Relaxed structures: P4/nmm ZrS(001) on Pm-3m RuAl(110)

6 cells of ZrS(001) on 6 of RuAl(110), with [100] along [1-12]; the film is strained by +1.6% and −4.2% in the plane and +1.7% along its normal. The learned potential PET-MAD placed the film on the substrate, for up to three pairs of terminations. DFT then relaxed up to 6 Å on each side of the interface, with the rest of the substrate held and the rest of the film rigid, and the same atoms of each slab alone.

The interface (36 Al, 36 Ru, 36 S and 36 Zr atoms), relaxed in r2SCAN+rVV10:
144
Lattice="5.9573 4.2124 0 -5.9573 8.4249 0 0 0 40.96" pbc="T T F"
Ru 0.003 2.103 6.791
Al -1.486 4.21 6.824
Al 1.492 4.21 6.824
Al 4.471 4.21 6.824
Ru -2.975 6.316 6.791
Ru 0.003 6.316 6.791
Ru 2.982 6.316 6.791
Al -4.465 8.422 6.824
Al -1.486 8.422 6.824
Al 1.493 8.422 6.824
Ru -2.975 10.528 6.791
Ru 0.003 10.528 6.791
Al 1.491 2.102 8.863
Ru 0.002 4.208 8.896
Ru 2.981 4.208 8.896
Al -1.487 6.315 8.863
Al 1.491 6.315 8.863
Al 4.47 6.315 8.863
Ru -2.977 8.421 8.896
Ru 0.002 8.421 8.896
Ru 2.98 8.421 8.896
Al -1.487 10.527 8.863
Al 1.491 10.527 8.863
Ru 0.002 12.633 8.896
Ru 0.001 2.105 10.966
Al -1.488 4.211 10.982
Al 1.491 4.211 10.982
Al 4.469 4.211 10.982
Ru -2.977 6.317 10.966
Ru 0.002 6.317 10.966
Ru 2.98 6.317 10.966
Al -4.467 8.423 10.982
Al -1.488 8.423 10.982
Al 1.491 8.423 10.982
Ru -2.977 10.53 10.966
Ru 0.002 10.53 10.966
Al -1.47 2.107 13.065
Al 1.479 2.112 13.064
Ru -2.974 4.212 13.093
Ru 0.003 4.212 13.099
Ru 2.992 4.21 13.096
Al -1.486 6.324 13.056
Al 1.496 6.313 13.06
Ru -5.955 8.425 13.113
Ru -2.99 8.426 13.091
Ru 0.005 8.427 13.091
Al -1.476 10.526 13.061
Al 1.476 10.53 13.057
Ru 2.984 2.109 15.149
Ru -3.007 6.306 15.142
Ru 0.021 2.109 15.216
Al -1.465 4.216 15.22
Al 1.519 4.223 15.205
Al 4.487 4.231 15.228
Ru 0.005 6.328 15.161
Ru 3.015 6.331 15.156
Al -4.475 8.411 15.226
Al -1.517 8.421 15.183
Al 1.476 8.419 15.21
Ru -0.007 10.533 15.205
Al 1.544 2.05 17.127
Al -1.543 6.249 17.069
Al 1.546 6.384 17.093
Al -1.524 10.602 17.116
Al -1.461 2.193 17.173
Al 1.486 10.434 17.159
Ru 0.103 4.28 17.409
Ru 2.985 4.289 17.442
Ru -2.96 8.349 17.43
Ru -0.119 8.377 17.391
Ru 2.974 8.421 17.43
Ru -5.927 8.412 17.659
S -1.767 9.172 19.222
S 1.927 3.376 19.277
S 0.06 6.217 19.39
S -0.839 1.302 19.483
S 0.967 11.232 19.482
S -2.873 4.165 19.68
Zr 2.626 5.935 19.946
Zr -2.49 6.618 19.927
Zr 0.683 8.758 20
Zr -4.292 9.391 20.025
Zr 4.425 3.152 20.051
Zr -0.5 3.72 20.094
Zr -1.877 9.067 21.99
Zr 2.041 3.44 22.05
Zr 0.081 6.246 22.051
Zr -0.911 1.335 22.194
Zr -4.898 6.957 22.156
Zr -2.893 4.138 22.262
S -2.392 6.631 22.726
S 0.554 8.697 22.745
S -4.353 9.415 22.739
S -1.435 11.496 22.743
S -0.395 3.81 22.781
S 2.542 5.878 22.763
S -0.913 1.336 25.01
S 2.065 3.442 25.01
S -2.899 4.144 25.01
S 0.079 6.25 25.01
S -4.885 6.952 25.01
S -1.906 9.058 25.01
Zr -0.415 3.793 25.681
Zr 2.563 5.899 25.681
Zr -2.401 6.601 25.681
Zr 0.577 8.708 25.681
Zr -4.387 9.41 25.681
Zr -1.408 11.516 25.681
Zr -0.912 1.335 27.728
Zr 2.066 3.441 27.728
Zr -2.898 4.143 27.728
Zr 0.08 6.249 27.728
Zr -4.884 6.951 27.728
Zr -1.905 9.058 27.728
S -0.417 3.791 28.4
S 2.561 5.897 28.4
S -2.403 6.6 28.4
S 0.576 8.706 28.4
S -4.389 9.408 28.4
S -1.41 11.514 28.4
S -0.918 1.325 30.753
S 2.061 3.431 30.753
S -2.904 4.133 30.753
S 0.075 6.24 30.753
S -4.89 6.942 30.753
S -1.911 9.048 30.753
Zr -0.421 3.782 31.503
Zr 2.557 5.888 31.503
Zr -2.407 6.59 31.503
Zr 0.572 8.696 31.503
Zr -4.393 9.398 31.503
Zr -1.414 11.504 31.503
Zr -0.922 1.325 33.433
Zr 2.056 3.432 33.433
Zr -2.908 4.134 33.433
Zr 0.07 6.24 33.433
Zr -4.894 6.942 33.433
Zr -1.915 9.048 33.433
S -0.428 3.781 34.185
S 2.551 5.887 34.185
S -2.413 6.589 34.185
S 0.565 8.696 34.185
S -4.399 9.398 34.185
S -1.421 11.504 34.185

The strained slab of P4/nmm ZrS(001) alone (36 S and 36 Zr atoms), relaxed in r2SCAN+rVV10:
72
Lattice="5.9573 4.2124 0 -5.9573 8.4249 0 0 0 28" pbc="T T F"
S -0.889 1.345 6.697
S 2.09 3.451 6.697
S -2.875 4.153 6.697
S 0.104 6.259 6.697
S -4.861 6.962 6.697
S -1.882 9.068 6.697
Zr -0.393 3.803 7.417
Zr 2.586 5.909 7.417
Zr -2.379 6.611 7.417
Zr 0.6 8.717 7.417
Zr -4.365 9.419 7.417
Zr -1.386 11.526 7.417
Zr -0.887 1.341 9.428
Zr 2.092 3.448 9.428
Zr -2.872 4.15 9.428
Zr 0.106 6.256 9.428
Zr -4.858 6.958 9.428
Zr -1.88 9.064 9.428
S -0.39 3.799 10.043
S 2.588 5.905 10.043
S -2.376 6.607 10.043
S 0.602 8.713 10.043
S -4.362 9.415 10.043
S -1.383 11.522 10.043
S -0.889 1.349 12.308
S 2.089 3.455 12.308
S -2.875 4.157 12.308
S 0.103 6.264 12.308
S -4.861 6.966 12.308
S -1.882 9.072 12.308
Zr -0.391 3.807 12.979
Zr 2.587 5.913 12.979
Zr -2.377 6.615 12.979
Zr 0.601 8.721 12.979
Zr -4.363 9.423 12.979
Zr -1.384 11.53 12.979
Zr -0.888 1.348 15.026
Zr 2.09 3.455 15.026
Zr -2.874 4.157 15.026
Zr 0.105 6.263 15.026
Zr -4.86 6.965 15.026
Zr -1.881 9.071 15.026
S -0.393 3.805 15.698
S 2.585 5.911 15.698
S -2.379 6.613 15.698
S 0.6 8.719 15.698
S -4.365 9.421 15.698
S -1.386 11.528 15.698
S -0.894 1.339 18.051
S 2.084 3.445 18.051
S -2.88 4.147 18.051
S 0.099 6.253 18.051
S -4.866 6.955 18.051
S -1.887 9.062 18.051
Zr -0.397 3.795 18.801
Zr 2.581 5.901 18.801
Zr -2.383 6.604 18.801
Zr 0.596 8.71 18.801
Zr -4.369 9.412 18.801
Zr -1.39 11.518 18.801
Zr -0.898 1.339 20.731
Zr 2.08 3.445 20.731
Zr -2.884 4.147 20.731
Zr 0.095 6.254 20.731
Zr -4.87 6.956 20.731
Zr -1.891 9.062 20.731
S -0.404 3.795 21.483
S 2.575 5.901 21.483
S -2.389 6.603 21.483
S 0.589 8.709 21.483
S -4.375 9.411 21.483
S -1.397 11.518 21.483
